Relaxed surfaces of Y2Zr2N3 (R-3m)

Miller indices refer to the conventional cell with roughly a = 3.3 Å, c = 33.2 Å. A slab's termination, or an adsorbate's site, needn't be the most stable one. Unless it was free, the lattice is the bulk crystal's, which may come from another functional.

A (0001) slab (3 N, 2 Y and 2 Zr atoms), relaxed in PBEsol:
7
Lattice="3.307 0 0 -1.6535 2.8639 0 0 0 23.206" pbc="T T F"
Y 0 0 7.653
N 1.654 0.955 9.064
Zr 0 1.909 10.278
N 0 0 11.603
Zr 1.654 0.955 12.928
N 0 1.909 14.142
Y 0 0 15.553

A (0 1 -1 11) slab (15 N, 10 Y and 10 Zr atoms), relaxed in PBEsol:
35
Lattice="3.307 0 0 1.6535 15.2776 0 0 0 24.8945" pbc="T T F"
Y 1.654 6.324 7.565
N 3.307 7.855 7.985
Zr 1.654 9.345 8.423
N 3.307 10.866 8.473
Y 3.307 0.27 8.632
N 3.307 13.993 8.635
Zr 1.654 12.381 8.774
Y 3.307 4.12 9.532
N 1.654 5.777 9.889
Zr 3.307 7.279 10.212
N 1.654 8.946 10.502
Zr 3.307 10.566 10.81
N 1.654 12.115 10.915
Y 3.307 13.833 11.059
Y 1.654 2.048 11.637
N 3.307 3.753 11.864
Zr 1.654 5.308 12.126
N 3.307 6.932 12.447
Zr 1.654 8.557 12.769
N 3.307 10.112 13.03
Y 1.654 11.817 13.257
Y 3.307 0.032 13.836
N 1.654 1.75 13.98
Zr 3.307 3.299 14.084
N 1.654 4.919 14.393
Zr 3.307 6.586 14.682
N 1.654 8.088 15.005
Y 3.307 9.745 15.363
Zr 1.654 1.484 16.121
Y 3.307 13.594 16.262
N 1.654 15.15 16.26
N 3.307 2.999 16.421
Zr 1.654 4.52 16.472
N 3.307 6.01 16.909
Y 1.654 7.541 17.329

A (01-18) slab (15 N, 10 Y and 10 Zr atoms), relaxed in PBEsol:
35
Lattice="3.307 0 0 0 13.4706 0 0 0 24.9914" pbc="T T F"
Y 1.654 8.395 7.397
N 0 6.841 7.603
Y 1.654 12.498 7.791
N 0 0.627 7.92
N 0 3.701 7.898
Zr 1.654 5.266 7.957
Zr 1.654 2.184 8.099
Y 0 7.064 10.026
N 1.654 5.337 10.099
Y 0 10.69 10.081
Zr 0 0.451 10.227
N 1.654 2.134 10.218
Zr 0 3.778 10.243
N 1.654 12.39 10.17
Y 1.654 5.372 12.427
N 0 0.481 12.496
Zr 1.654 2.126 12.533
N 0 3.677 12.519
N 0 10.755 12.472
Zr 1.654 12.306 12.458
Y 1.654 9.061 12.565
Zr 0 10.654 14.749
Zr 0 0.51 14.764
N 1.654 2.042 14.822
N 1.654 12.298 14.774
Y 0 3.742 14.911
N 1.654 9.095 14.893
Y 0 7.369 14.965
Zr 1.654 12.248 16.892
Zr 1.654 9.166 17.035
N 0 0.334 17.071
N 0 10.731 17.093
Y 1.654 1.934 17.2
N 0 7.591 17.389
Y 1.654 6.037 17.594

A (01-15) slab (12 N, 8 Y and 8 Zr atoms), relaxed in PBEsol:
28
Lattice="3.307 0 0 1.6535 12.0795 0 0 0 25.3302" pbc="T T F"
Y 3.307 3.194 7.328
N 1.654 1.761 7.855
Zr 3.307 0.342 8.575
N 3.307 10.885 8.825
Zr 1.654 9.444 9.314
N 3.307 7.873 9.455
Y 1.654 6.271 9.586
Y 1.654 2.596 10.178
N 3.307 0.89 10.645
Zr 3.307 11.462 11.1
N 1.654 9.826 11.368
Zr 3.307 8.185 11.752
N 1.654 6.654 11.943
Y 3.307 5.02 12.403
Y 3.307 1.401 12.927
N 3.307 11.846 13.387
Zr 1.654 10.316 13.578
N 3.307 8.675 13.963
Zr 1.654 7.039 14.23
N 3.307 5.531 14.685
Y 1.654 3.825 15.153
Y 1.654 0.15 15.744
N 1.654 10.627 15.875
Zr 3.307 9.056 16.016
N 1.654 7.616 16.506
Zr 3.307 6.079 16.755
N 1.654 4.66 17.476
Y 3.307 3.227 18.002
